Relaxed point defects in Nb2N4Be3 (P63/mmc)

Each is one defect in a periodic cell, named by the atoms that it adds and removes. Nearby atoms may have rearranged, and its site needn't be the most stable one. Unless it was free, the lattice is the bulk crystal's, which may come from another functional.

N in place of one Nb atom (Be36N49Nb23, charge -2), loosely relaxed in r2SCAN:
108
Lattice="8.8408 5.1042 0 0 10.2084 0 0 0 10.2628" pbc="T T T"
Be 2.968 3.322 0.549
Be 5.752 8.278 0.499
Be 1.583 0.944 0.566
Be 4.473 5.99 0.579
Be 7.277 6.027 0.582
Be 0.048 8.531 0.564
Be 4.353 11.12 0.575
Be 7.776 11.191 0.614
Be 1.242 5.874 0.79
N 7.093 9.122 1.016
N 0.004 1.712 1.139
N 1.657 4.229 1.088
N 4.413 4.277 1.13
N 7.437 4.346 1.135
N 2.999 6.76 1.149
N 0.081 7.047 1.135
N 4.426 9.379 1.123
N 1.433 9.479 1.114
N 2.966 1.724 1.168
N 5.876 6.773 1.185
N 5.933 11.848 1.151
N 8.002 9.875 1.704
Nb 5.915 10.15 2.548
Nb 0.013 0.066 2.586
Nb 1.45 2.672 2.571
Nb 2.957 5.113 2.576
Nb 5.905 5.062 2.583
Nb 1.526 7.691 2.573
Nb 4.366 7.686 2.595
Nb 7.378 7.756 2.598
Nb 2.935 10.191 2.574
Nb 4.486 12.782 2.571
Nb 7.38 12.812 2.567
N 0.032 1.703 4.023
N 2.967 1.723 3.978
N 1.594 4.234 4.044
N 4.403 4.277 4.025
N 7.44 4.323 4.016
N 2.977 6.752 4.013
N 5.898 6.808 3.991
N 1.427 9.438 4.033
N 4.447 9.404 4.016
N 5.954 11.84 3.969
N 8.817 11.972 3.973
N 7.171 9.302 4.12
Be 1.25 5.881 4.397
Be 7.572 10.975 4.483
Be 1.583 0.937 4.582
Be 2.951 3.326 4.591
Be 4.49 6.012 4.586
Be 7.281 6.028 4.577
Be 0.012 8.39 4.59
Be 5.881 8.397 4.638
Be 4.359 11.105 4.565
Be 5.99 11.992 5.646
Be 0.012 1.84 5.688
Be 1.385 4.208 5.677
Be 4.536 4.191 5.693
Be 7.29 4.211 5.689
Be 2.85 6.889 5.655
Be 1.559 9.325 5.693
Be 4.301 9.305 5.692
Be 7.421 9.289 5.717
N 1.505 5.912 6.244
N 1.425 0.846 6.264
N 2.979 3.447 6.283
N 4.368 5.91 6.268
N 7.421 5.936 6.256
N 2.924 8.501 6.288
N 5.833 8.537 6.314
N 8.837 8.512 6.309
N 0.001 8.585 6.269
N 4.483 11.027 6.251
N 7.328 11.011 6.259
N 5.924 13.592 6.282
Nb 0 0.024 7.702
Nb 1.519 2.539 7.708
Nb 0.007 5.138 7.709
Nb 2.945 5.092 7.705
Nb 5.896 5.138 7.704
Nb 1.424 7.635 7.708
Nb 4.416 7.619 7.706
Nb 7.316 7.628 7.703
Nb 5.882 10.205 7.706
Nb 2.939 10.259 7.697
Nb 4.409 12.732 7.702
Nb 7.412 12.736 7.71
N 1.423 0.852 9.146
N 2.99 3.443 9.12
N 4.369 5.906 9.147
N 2.921 8.504 9.119
N 5.826 8.53 9.11
N 8.825 8.52 9.123
N 0.004 8.614 9.132
N 5.923 13.594 9.125
N 1.509 5.914 9.172
N 7.416 5.941 9.155
N 4.475 11.024 9.154
N 7.347 10.998 9.204
Be 7.355 9.288 9.641
Be 1.395 4.219 9.735
Be 4.541 4.193 9.715
Be 7.28 4.218 9.72
Be 8.837 6.947 9.727
Be 1.576 9.347 9.706
Be 4.28 9.328 9.709
Be 2.843 6.894 9.771
Be 5.974 11.983 9.759

N in place of one Nb atom (Be36N49Nb23, charge -4, atomic moments summing to 1.5 μB), loosely relaxed in r2SCAN:
108
Lattice="8.8408 5.1042 0 0 10.2084 0 0 0 10.2628" pbc="T T T"
Be 2.979 3.321 0.516
Be 5.861 8.415 0.513
Be 1.542 0.947 0.577
Be 4.507 6.032 0.558
Be 7.301 6.054 0.58
Be 0.009 8.394 0.551
Be 4.325 11.13 0.558
Be 1.24 5.849 0.748
Be 7.577 10.979 0.672
N 1.722 4.261 0.992
N 7.108 9.375 0.998
N 0 1.656 1.076
N 2.952 1.727 1.139
N 4.428 4.297 1.107
N 7.432 4.32 1.114
N 2.997 6.776 1.134
N 5.892 6.83 1.142
N 1.415 9.423 1.104
N 4.416 9.409 1.112
N 5.877 11.866 1.14
N 8.823 11.969 1.138
Nb 0.004 0.033 2.564
Nb 4.464 2.593 2.563
Nb 1.437 2.729 2.561
N 0.003 4.09 2.563
Nb 2.983 5.133 2.561
Nb 5.915 5.081 2.561
Nb 1.506 7.657 2.564
Nb 4.383 7.7 2.565
Nb 7.409 7.835 2.562
Nb 2.92 10.186 2.564
Nb 5.857 10.217 2.563
Nb 7.357 12.791 2.562
N 2.952 1.727 3.987
N 4.428 4.297 4.019
N 7.432 4.319 4.011
N 2.997 6.774 3.991
N 5.894 6.83 3.984
N 1.415 9.422 4.021
N 4.418 9.408 4.015
N 5.876 11.865 3.985
N 8.824 11.968 3.988
N 0.002 1.658 4.05
N 1.723 4.26 4.134
N 7.11 9.373 4.13
Be 1.239 5.848 4.379
Be 1.542 0.947 4.549
Be 7.302 6.054 4.546
Be 7.579 10.978 4.455
Be 2.98 3.322 4.611
Be 4.507 6.033 4.567
Be 0.008 8.394 4.574
Be 5.861 8.415 4.614
Be 4.325 11.131 4.568
Be 2.85 6.897 5.629
Be 5.978 12.002 5.636
Be 0.003 1.838 5.684
Be 1.423 4.222 5.703
Be 4.555 4.212 5.679
Be 7.289 4.226 5.671
Be 1.558 9.332 5.674
Be 4.292 9.315 5.682
Be 7.414 9.313 5.705
N 1.516 5.928 6.247
N 4.471 11.026 6.25
N 7.322 11.03 6.249
N 1.428 0.839 6.258
N -0.001 3.415 6.291
N 3.011 3.44 6.301
N 4.372 5.919 6.253
N 7.414 5.94 6.255
N 2.921 8.503 6.278
N 5.831 8.542 6.3
N 0.001 8.59 6.258
N 5.927 13.606 6.275
Nb 0.003 0.021 7.694
Nb 1.528 2.537 7.696
Nb 2.961 5.101 7.694
Nb 5.897 5.148 7.694
Nb 1.427 7.636 7.693
Nb 4.423 7.621 7.694
Nb 7.314 7.638 7.695
Nb 5.882 10.207 7.695
Nb 2.939 10.255 7.693
Nb 8.84 10.258 7.694
Nb 4.421 12.733 7.694
Nb 7.415 12.74 7.694
N 1.428 0.839 9.132
N 3.012 3.438 9.089
N 1.516 5.928 9.141
N 4.373 5.918 9.136
N 7.414 5.939 9.133
N 2.921 8.503 9.111
N 5.833 8.542 9.091
N 8.84 8.521 9.098
N 0.003 8.589 9.13
N 4.472 11.025 9.139
N 7.324 11.029 9.14
N 5.927 13.605 9.113
Be 0.002 1.839 9.705
Be 1.422 4.224 9.687
Be 4.553 4.212 9.708
Be 7.288 4.227 9.717
Be 1.557 9.332 9.713
Be 4.291 9.316 9.708
Be 7.413 9.314 9.685
Be 2.851 6.897 9.759
Be 5.977 12.001 9.751

N in place of one Nb atom (Be36N49Nb23, charge -6), loosely relaxed in r2SCAN:
108
Lattice="8.8408 5.1042 0 0 10.2084 0 0 0 10.2628" pbc="T T T"
Be 7.262 6.114 0.475
Be 0.087 8.334 0.475
Be 2.956 3.265 0.573
Be 1.398 5.994 0.565
Be 4.49 5.995 0.572
Be 5.89 8.422 0.567
Be 4.306 11.136 0.572
Be 7.437 11.099 0.57
N 8.611 6.874 1.017
N 1.417 9.123 1.02
N 1.537 4.275 1.102
N 4.4 4.315 1.104
N 7.553 4.362 1.092
N 2.949 6.721 1.099
N 5.832 6.835 1.13
N 4.468 9.404 1.104
N 7.297 9.399 1.102
N 8.831 11.843 1.13
N 5.936 11.859 1.1
N 3.089 1.784 1.19
Be 0.221 0.128 1.383
Nb 1.39 2.535 2.565
Nb 0.003 5.03 2.565
Nb 2.964 5.093 2.566
Nb 5.966 5.105 2.566
Nb 1.474 7.618 2.563
Nb 4.349 7.696 2.565
Nb 7.343 7.666 2.564
Nb 2.89 10.154 2.566
Nb 5.893 10.225 2.565
N 1.104 10.842 2.564
Nb 4.528 12.82 2.565
Nb 7.396 12.823 2.565
Be 0.224 10.335 3.747
N 3.091 1.783 3.94
N 1.54 4.275 4.027
N 4.402 4.314 4.028
N 2.952 6.722 4.032
N 5.835 6.834 4.002
N 4.471 9.404 4.027
N 7.299 9.399 4.027
N 8.834 11.843 3.999
N 5.939 11.86 4.029
N 7.557 14.568 4.041
N 8.613 6.873 4.113
N 1.42 9.123 4.112
Be 2.958 3.266 4.557
Be 1.399 5.996 4.565
Be 4.492 5.996 4.559
Be 5.891 8.423 4.563
Be 4.306 11.136 4.561
Be 7.438 11.1 4.559
Be 7.264 6.117 4.659
Be 0.09 8.333 4.655
Be 0.312 1.876 5.56
Be 1.779 9.534 5.561
Be 1.42 4.217 5.692
Be 4.513 4.204 5.676
Be 2.943 6.947 5.68
Be 4.362 9.327 5.693
Be 7.49 9.279 5.676
Be 5.899 12.01 5.679
Be 7.291 14.415 5.665
N 5.919 8.564 6.249
N 1.433 0.827 6.317
N 0.043 3.426 6.299
N 2.955 3.478 6.254
N 1.535 5.95 6.253
N 4.362 5.936 6.256
N 7.341 5.879 6.324
N 2.989 8.531 6.3
N 4.489 11.029 6.256
N 7.322 11.017 6.254
N 5.873 13.597 6.274
N 8.766 13.624 6.321
Nb 1.523 2.524 7.696
Nb 4.388 2.534 7.697
Nb 2.952 5.126 7.697
Nb 5.869 5.122 7.697
Nb 0.018 5.16 7.696
Nb 4.479 7.643 7.698
Nb 7.363 7.606 7.696
Nb 1.429 7.684 7.696
Nb 5.915 10.2 7.696
Nb 2.945 10.26 7.697
Nb 7.377 12.729 7.696
Nb 8.828 15.296 7.695
N 1.429 0.825 9.074
N 0.043 3.424 9.092
N 2.955 3.476 9.139
N 1.536 5.949 9.14
N 4.363 5.934 9.139
N 7.341 5.881 9.071
N 2.987 8.531 9.095
N 5.919 8.563 9.143
N 4.487 11.028 9.138
N 7.322 11.014 9.138
N 5.873 13.596 9.12
N 8.764 13.625 9.073
Be 1.418 4.216 9.701
Be 4.511 4.205 9.717
Be 2.94 6.946 9.714
Be 4.359 9.328 9.702
Be 7.486 9.279 9.715
Be 5.897 12.009 9.715
Be 7.29 14.416 9.73
Be 0.301 1.873 9.828
Be 1.772 9.533 9.831

N in place of one Nb atom (Be36N49Nb23, charge -1, atomic moments summing to 0.8 μB), loosely relaxed in r2SCAN:
108
Lattice="8.8408 5.1042 0 0 10.2084 0 0 0 10.2628" pbc="T T T"
Be 2.969 3.313 0.547
Be 5.748 8.274 0.493
Be 1.581 0.947 0.568
Be 4.48 5.982 0.579
Be 7.272 6.029 0.579
Be 0.042 8.531 0.561
Be 4.352 11.125 0.57
Be 7.808 11.179 0.602
Be 1.302 5.922 0.687
N 7.086 9.121 1.011
N 0.003 1.716 1.143
N 1.667 4.246 1.089
N 4.409 4.277 1.142
N 7.432 4.339 1.141
N 0.106 7.041 1.137
N 4.423 9.376 1.13
N 1.434 9.473 1.131
N 2.963 1.725 1.173
N 2.955 6.743 1.156
N 5.865 6.771 1.189
N 5.932 11.851 1.155
N 7.999 9.868 1.695
Nb 5.918 10.147 2.547
Nb 0.009 0.073 2.586
Nb 1.443 2.677 2.57
Nb 2.954 5.091 2.579
Nb 5.899 5.065 2.584
Nb 1.502 7.718 2.579
Nb 4.354 7.681 2.593
Nb 7.366 7.763 2.599
Nb 2.941 10.198 2.573
Nb 4.49 12.779 2.572
Nb 7.382 12.798 2.561
N 0.03 1.711 4.021
N 2.964 1.724 3.974
N 1.61 4.247 4.046
N 4.402 4.277 4.017
N 7.435 4.315 4.012
N 2.941 6.741 4.002
N 5.889 6.808 3.986
N 1.427 9.435 4.02
N 4.444 9.402 4.009
N 5.96 11.845 3.967
N 8.837 11.973 3.968
N 7.17 9.302 4.119
Be 1.264 5.905 4.471
Be 7.576 10.98 4.489
Be 1.581 0.942 4.583
Be 2.953 3.314 4.598
Be 4.498 6.009 4.589
Be 7.276 6.032 4.582
Be 0 8.395 4.598
Be 5.878 8.395 4.639
Be 4.356 11.108 4.569
Be 0.009 1.838 5.692
Be 1.392 4.198 5.686
Be 4.53 4.191 5.698
Be 7.285 4.214 5.694
Be 2.864 6.887 5.665
Be 1.559 9.325 5.692
Be 4.301 9.307 5.692
Be 7.421 9.288 5.719
Be 5.988 11.994 5.651
N 4.484 11.028 6.248
N 1.425 0.842 6.261
N 2.977 3.447 6.283
N 1.505 5.913 6.251
N 4.362 5.913 6.262
N 7.416 5.937 6.256
N 2.924 8.501 6.285
N 5.834 8.539 6.31
N 8.838 8.51 6.311
N 0 8.585 6.269
N 7.33 11.014 6.257
N 5.919 13.597 6.284
Nb 0 0.02 7.704
Nb 1.519 2.538 7.711
Nb 0.004 5.138 7.709
Nb 2.946 5.095 7.707
Nb 5.893 5.14 7.706
Nb 1.428 7.637 7.708
Nb 4.42 7.621 7.704
Nb 7.312 7.629 7.703
Nb 5.883 10.199 7.706
Nb 2.943 10.255 7.698
Nb 4.41 12.731 7.705
Nb 7.412 12.74 7.711
N 2.989 3.442 9.125
N 2.924 8.503 9.121
N 5.825 8.528 9.108
N 8.826 8.516 9.123
N 0.004 8.61 9.137
N 5.92 13.596 9.127
N 1.425 0.845 9.151
N 1.513 5.915 9.164
N 4.364 5.91 9.155
N 7.413 5.94 9.157
N 4.476 11.023 9.156
N 7.35 10.999 9.203
Be 7.354 9.284 9.635
Be 1.398 4.205 9.729
Be 4.537 4.19 9.713
Be 7.278 4.218 9.719
Be 2.874 6.893 9.75
Be 8.835 6.942 9.725
Be 1.577 9.344 9.708
Be 4.282 9.332 9.707
Be 5.98 11.983 9.76

N in place of one Nb atom (Be36N49Nb23, charge -3, atomic moments summing to 0.9 μB), loosely relaxed in r2SCAN:
108
Lattice="8.8408 5.1042 0 0 10.2084 0 0 0 10.2628" pbc="T T T"
Be 5.765 8.283 0.504
Be 1.575 0.942 0.572
Be 2.95 3.327 0.557
Be 4.478 5.988 0.576
Be 7.284 6.029 0.592
Be 0.058 8.539 0.566
Be 4.345 11.13 0.573
Be 7.812 11.195 0.603
Be 1.252 5.871 0.817
N 7.101 9.113 0.992
N 0.005 1.688 1.125
N 1.639 4.236 1.08
N 4.405 4.277 1.126
N 7.44 4.337 1.134
N 3.001 6.753 1.148
N 0.099 7.059 1.123
N 4.426 9.377 1.122
N 1.441 9.475 1.107
N 5.899 11.863 1.146
N 2.964 1.719 1.158
N 5.873 6.767 1.166
N 7.942 9.957 1.695
Nb 5.917 10.149 2.537
Nb 0.021 0.052 2.586
Nb 1.431 2.663 2.579
Nb 2.949 5.112 2.581
Nb 5.904 5.067 2.582
Nb 1.537 7.687 2.578
Nb 4.371 7.681 2.591
Nb 7.422 7.763 2.595
Nb 2.932 10.188 2.575
Nb 4.482 12.789 2.576
Nb 7.375 12.805 2.552
N 2.967 1.716 3.999
N 4.398 4.28 4.033
N 7.436 4.309 4.016
N 2.988 6.754 4.013
N 5.906 6.815 3.995
N 1.428 9.426 4.042
N 4.455 9.401 4.017
N 5.951 11.841 3.969
N 8.812 11.97 3.973
N 0.031 1.669 4.054
N 1.587 4.243 4.067
N 7.195 9.317 4.128
Be 1.226 5.862 4.376
Be 7.575 10.969 4.482
Be 1.572 0.93 4.583
Be 2.936 3.331 4.59
Be 4.497 6.018 4.587
Be 7.296 6.04 4.567
Be 0.007 8.388 4.586
Be 5.902 8.403 4.623
Be 4.354 11.106 4.562
Be 2.84 6.887 5.647
Be 5.99 11.995 5.642
Be 0.013 1.834 5.7
Be 1.38 4.217 5.683
Be 4.529 4.191 5.693
Be 7.286 4.215 5.684
Be 1.557 9.322 5.694
Be 4.305 9.297 5.684
Be 7.429 9.295 5.72
N 4.485 11.025 6.248
N 1.428 0.841 6.275
N 2.979 3.446 6.289
N 1.503 5.919 6.25
N 4.366 5.91 6.271
N 7.415 5.934 6.258
N 2.924 8.5 6.288
N 5.836 8.54 6.307
N 8.838 8.51 6.317
N 7.326 11.018 6.263
N 5.921 13.594 6.282
N 8.839 13.688 6.269
Nb 1.523 2.542 7.712
Nb 0.009 5.141 7.71
Nb 2.945 5.09 7.706
Nb 5.896 5.143 7.706
Nb 8.837 5.125 7.702
Nb 1.427 7.633 7.709
Nb 4.425 7.616 7.703
Nb 7.31 7.628 7.703
Nb 5.877 10.203 7.706
Nb 2.946 10.257 7.696
Nb 4.408 12.728 7.704
Nb 7.415 12.738 7.713
N 1.429 0.849 9.141
N 2.992 3.44 9.12
N 4.366 5.904 9.142
N 2.924 8.5 9.118
N 5.823 8.529 9.104
N 8.826 8.517 9.119
N 0.006 8.613 9.132
N 5.924 13.597 9.126
N 1.512 5.916 9.162
N 7.417 5.939 9.156
N 4.477 11.019 9.152
N 7.344 11.003 9.203
Be 7.352 9.292 9.64
Be 1.383 4.229 9.741
Be 4.535 4.187 9.719
Be 7.281 4.217 9.727
Be 8.837 6.943 9.726
Be 1.584 9.349 9.706
Be 4.284 9.324 9.712
Be 2.842 6.89 9.772
Be 5.977 11.986 9.765
